Relaxed structures: P21/m HfS3(001) on R-3c Al2O3(01-12)

4 cells of HfS3(001) on 3 of Al2O3(01-12), with [010] along [20-2-1]; the film is strained by +4.5% and −4.7% in the plane and +0.7% along its normal. The learned potential PET-MAD placed the film on the substrate, for up to three pairs of terminations. DFT then relaxed up to 6 Å on each side of the interface, with the rest of the substrate held and the rest of the film rigid, and the same atoms of each slab alone.

The interface (60 Al, 24 Hf, 90 O and 72 S atoms), relaxed in r2SCAN+rVV10:
246
Lattice="4.7491 5.1145 0 -9.4981 5.1145 0 0 0 56" pbc="T T F"
O -1.608 1.017 6.848
O -5.515 3.575 6.849
O -0.766 3.575 6.849
O -6.357 6.132 6.848
O -1.608 6.132 6.848
O -5.515 8.689 6.849
Al -0.135 0.123 7.256
Al -2.239 2.68 7.256
Al -4.884 5.237 7.256
Al -0.135 5.237 7.256
Al -6.988 7.795 7.256
Al -2.239 7.795 7.256
O 0.93 1.597 7.762
O -3.304 4.154 7.762
O 1.445 4.154 7.762
O -3.819 6.712 7.762
O 0.93 6.712 7.762
O -3.304 9.268 7.762
Al -4.731 3.032 8.538
Al 0.019 3.032 8.538
Al -7.141 5.589 8.537
Al -2.392 5.589 8.537
Al 2.357 5.589 8.537
Al -4.731 8.146 8.538
O -1.639 2.291 8.987
O -5.484 4.849 8.988
O -0.735 4.849 8.988
O 4.014 4.849 8.988
O -6.388 7.406 8.987
O -1.639 7.406 8.987
O -4.013 3.118 10.264
O 0.736 3.118 10.264
O -7.86 5.676 10.263
O -3.111 5.676 10.263
O 1.638 5.676 10.263
O -4.013 8.232 10.264
Al -2.373 2.348 10.649
Al -7.122 7.462 10.649
Al -2.373 7.463 10.649
Al -4.75 4.905 10.65
Al -0.001 4.905 10.65
Al -4.75 10.02 10.65
O -0.92 1.233 11.357
O -6.203 3.791 11.357
O -1.454 3.791 11.357
O 3.295 3.791 11.357
O -5.669 6.348 11.357
O -0.92 6.348 11.357
Al -4.749 2.676 12.065
Al 0 2.676 12.065
Al -7.124 5.233 12.065
Al -2.375 5.233 12.065
Al 2.375 5.233 12.065
Al -4.749 7.79 12.065
O -3.102 1.909 12.42
O 1.647 1.909 12.42
O -4.022 4.466 12.42
O 0.727 4.466 12.42
O -3.102 7.023 12.42
O -4.022 9.58 12.42
O -0.727 2.763 13.766
O -6.396 5.32 13.766
O -1.647 5.32 13.766
O 3.102 5.32 13.766
O -5.476 7.878 13.766
O -0.727 7.878 13.766
Al -2.374 1.996 14.121
Al -4.749 4.553 14.121
Al 0 4.553 14.121
Al -7.124 7.11 14.121
Al -2.374 7.11 14.121
Al -4.749 9.668 14.121
O -3.295 3.438 14.829
O 1.454 3.438 14.829
O -8.578 5.995 14.829
O -3.829 5.995 14.829
O 0.92 5.995 14.829
O -3.295 8.553 14.829
Al 0 2.323 15.537
Al -7.124 4.881 15.537
Al -2.374 4.881 15.537
Al 2.374 4.881 15.537
Al -4.749 7.438 15.537
Al 0 7.438 15.537
O -1.647 1.556 15.892
O -5.476 4.113 15.892
O -0.727 4.113 15.892
O -6.396 6.671 15.892
O -1.647 6.671 15.892
O -5.476 9.228 15.892
O -4.022 2.411 17.238
O 0.727 2.411 17.238
O -7.851 4.968 17.238
O -3.102 4.968 17.238
O 1.647 4.968 17.238
O -4.022 7.525 17.238
Al -2.375 1.643 17.593
Al -4.749 4.201 17.593
Al 0 4.201 17.593
Al -7.124 6.758 17.593
Al -2.374 6.758 17.593
Al -4.749 9.315 17.593
O -0.92 0.527 18.286
O -1.454 3.084 18.285
O -5.669 5.641 18.286
O -0.92 5.642 18.286
O -6.202 8.199 18.286
O -1.454 8.199 18.288
Al 0.001 1.967 18.998
Al -7.123 4.526 19
Al -2.374 4.524 19
Al 2.376 4.524 19
Al -4.747 7.082 18.998
Al 0 7.081 19.001
O -4.015 3.756 19.389
O 0.734 3.757 19.388
O -7.855 6.315 19.389
O -3.105 6.316 19.39
O 1.642 6.314 19.388
O -4.016 8.873 19.39
O -0.729 2.02 20.662
O -6.39 4.581 20.667
O -1.643 4.579 20.666
O 3.102 4.578 20.667
O -5.478 7.135 20.662
O -0.726 7.136 20.67
Al -4.731 3.835 21.11
Al 0.016 3.842 21.107
Al -7.135 6.402 21.109
Al -2.381 6.394 21.111
Al 2.364 6.393 21.108
Al -4.74 8.962 21.108
O -3.299 2.719 21.883
O 1.452 2.719 21.878
O -8.565 5.281 21.88
O -3.819 5.276 21.875
O 0.929 5.277 21.878
O -3.298 7.835 21.883
Al -0.123 1.645 22.399
Al -6.997 4.203 22.399
Al -2.245 4.191 22.411
Al 2.491 4.199 22.423
Al -0.116 6.748 22.416
Al -4.866 6.752 22.388
O -5.508 3.314 22.794
O -0.747 3.317 22.782
O -6.352 5.872 22.803
O -1.617 5.869 22.794
O 3.137 5.872 22.786
O -5.502 8.43 22.782
S 2.113 3.863 25.326
S -0.273 1.368 25.427
S -2.396 3.801 25.364
S -8.287 5.018 25.45
S 0.01 6.396 25.359
S -3.927 5.21 25.472
S -1.563 7.742 25.534
S -5.881 7.564 25.555
Hf 1.638 1.915 27.03
Hf -4.318 3.203 27.02
Hf 3.997 4.488 27.012
Hf -1.922 5.737 27.013
S -0.145 3.838 27.862
S -6.087 5.115 27.893
S 2.223 6.398 27.865
S -3.709 7.674 27.892
S 0.445 0.637 28.892
S 2.813 3.216 28.895
S -3.115 4.476 28.888
S -0.737 7.021 28.89
Hf -1.336 2.558 29.752
Hf 1.039 5.116 29.752
Hf -4.898 6.394 29.752
Hf -2.523 8.952 29.752
S -3.269 2.012 31.334
S 0.597 3.113 31.334
S -5.34 4.392 31.334
S -0.894 4.569 31.334
S 2.971 5.67 31.334
S -6.83 5.848 31.334
S -2.965 6.949 31.334
S -4.456 8.405 31.334
S 0.364 0.801 34.407
S -1.128 2.255 34.42
S 2.739 3.359 34.407
S -3.198 4.637 34.407
S 1.246 4.812 34.42
S -4.69 6.091 34.42
S -0.823 7.194 34.407
S -2.315 8.648 34.42
Hf 0.809 2.803 35.997
Hf -5.128 4.082 35.997
Hf 3.183 5.36 35.997
Hf -2.753 6.639 35.997
S -3.345 2.166 36.862
S -0.97 4.723 36.862
S -6.907 6.002 36.862
S -4.532 8.559 36.862
S -0.379 1.524 37.869
S 1.995 4.081 37.869
S -3.941 5.359 37.869
S -1.567 7.917 37.869
Hf -2.16 3.446 38.736
Hf -8.096 4.724 38.736
Hf 0.215 6.003 38.736
Hf -5.721 7.282 38.736
S -2.602 1.443 40.317
S -4.092 2.899 40.318
S -0.227 4 40.317
S -6.164 5.279 40.317
S -1.718 5.456 40.318
S -7.654 6.735 40.318
S -3.789 7.836 40.317
S -5.28 9.292 40.318
S -0.46 1.688 43.391
S -1.952 3.142 43.404
S 1.915 4.246 43.391
S -7.888 4.421 43.404
S -4.021 5.524 43.391
S 0.423 5.699 43.404
S -5.514 6.978 43.404
S -1.647 8.082 43.391
Hf -0.015 3.69 44.981
Hf -5.952 4.969 44.981
Hf 2.359 6.247 44.981
Hf -3.577 7.526 44.981
S -4.171 3.049 45.839
S -1.797 5.606 45.839
S -7.733 6.885 45.839
S -5.358 9.442 45.839
S -1.202 2.409 46.846
S 1.173 4.967 46.846
S -4.764 6.245 46.846
S -2.389 8.803 46.846
Hf -2.986 4.332 47.709
Hf -8.922 5.61 47.709
Hf -0.611 6.889 47.709
Hf -6.548 8.167 47.709
S -3.419 2.339 49.295
S 1.006 2.492 49.29
S -4.931 3.771 49.29
S -1.044 4.897 49.295
S 3.38 5.05 49.29
S -6.98 6.175 49.295
S -2.556 6.328 49.29
S -4.606 8.732 49.295

The strained slab of P21/m HfS3(001) alone (24 Hf and 72 S atoms), relaxed in r2SCAN+rVV10:
96
Lattice="4.7491 5.1145 0 -9.4981 5.1145 0 0 0 38.4" pbc="T T F"
S -0.268 1.368 7.276
S -2.315 3.775 7.27
S 2.107 3.925 7.276
S -8.252 5.053 7.27
S -3.83 5.204 7.276
S 0.06 6.332 7.271
S -5.877 7.611 7.27
S -1.455 7.761 7.276
Hf 1.678 1.93 8.857
Hf -4.258 3.208 8.858
Hf 4.053 4.487 8.857
Hf -1.883 5.766 8.858
S -0.1 3.844 9.722
S -6.037 5.123 9.722
S 2.274 6.402 9.722
S -3.662 7.68 9.722
S 0.494 0.649 10.725
S 2.868 3.206 10.725
S -3.068 4.485 10.725
S -0.693 7.042 10.725
Hf -1.289 2.567 11.587
Hf 1.086 5.124 11.587
Hf -4.851 6.403 11.587
Hf -2.476 8.96 11.587
S -3.222 2.02 13.169
S 0.643 3.122 13.169
S -5.293 4.4 13.169
S -0.847 4.577 13.169
S 3.018 5.679 13.169
S -6.784 5.856 13.169
S -2.918 6.957 13.169
S -4.409 8.413 13.169
S 0.411 0.81 16.243
S 2.786 3.367 16.243
S -3.151 4.646 16.243
S -0.776 7.203 16.243
S -1.081 2.263 16.256
S 1.293 4.821 16.256
S -4.643 6.099 16.256
S -2.269 8.657 16.256
Hf 0.856 2.811 17.832
Hf -5.081 4.09 17.832
Hf 3.23 5.369 17.832
Hf -2.706 6.647 17.832
S -3.298 2.174 18.698
S -0.923 4.732 18.698
S -6.86 6.01 18.698
S -4.485 8.568 18.698
S -0.332 1.532 19.704
S 2.042 4.089 19.704
S -3.894 5.368 19.704
S -1.52 7.925 19.704
Hf -2.113 3.454 20.571
Hf -8.049 4.733 20.571
Hf 0.262 6.011 20.571
Hf -5.675 7.29 20.571
S -2.555 1.451 22.152
S -4.046 2.907 22.153
S -0.18 4.009 22.152
S -6.117 5.287 22.152
S -1.671 5.465 22.153
S -7.607 6.743 22.153
S -3.742 7.845 22.152
S -5.233 9.301 22.153
S -0.413 1.697 25.226
S -1.905 3.151 25.24
S 1.962 4.254 25.226
S -7.841 4.429 25.24
S -3.974 5.533 25.226
S 0.47 5.708 25.24
S -5.467 6.987 25.24
S -1.6 8.09 25.226
Hf 0.032 3.699 26.816
Hf -5.905 4.977 26.816
Hf 2.406 6.256 26.816
Hf -3.53 7.535 26.816
S -4.124 3.057 27.675
S -1.75 5.615 27.675
S -7.686 6.893 27.675
S -5.311 9.451 27.675
S -1.155 2.418 28.681
S 1.22 4.975 28.681
S -4.717 6.254 28.681
S -2.342 8.811 28.681
Hf -2.939 4.34 29.544
Hf -8.875 5.619 29.544
Hf -0.564 6.897 29.544
Hf -6.501 8.176 29.544
S -3.372 2.348 31.13
S 1.052 2.501 31.126
S -4.884 3.779 31.126
S -0.997 4.905 31.13
S 3.427 5.058 31.126
S -6.933 6.184 31.13
S -2.509 6.337 31.126
S -4.559 8.741 31.13
